Relaxed structures from a DFT study of a free-standing 0.41 nm thick (111) film of Cu (Fm-3m); 2 atomic layers

They can include metastable forms, forms that only their symmetry keeps from distorting, and reference structures, such as a clean host or a free molecule. Many lattices were held, and may come from another functional.

A film (2 Cu atoms), relaxed in PBEsol:
2
Lattice="2.5284 0 0 1.2642 2.1896 0 0 0 17.1" pbc="T T F"
Cu 1.264 0.73 7.518
Cu 0 0 9.582

A film (2 Cu atoms), relaxed in r2SCAN:
2
Lattice="2.5284 0 0 1.2642 2.1896 0 0 0 17.1" pbc="T T F"
Cu 1.264 0.73 7.521
Cu 0 0 9.579
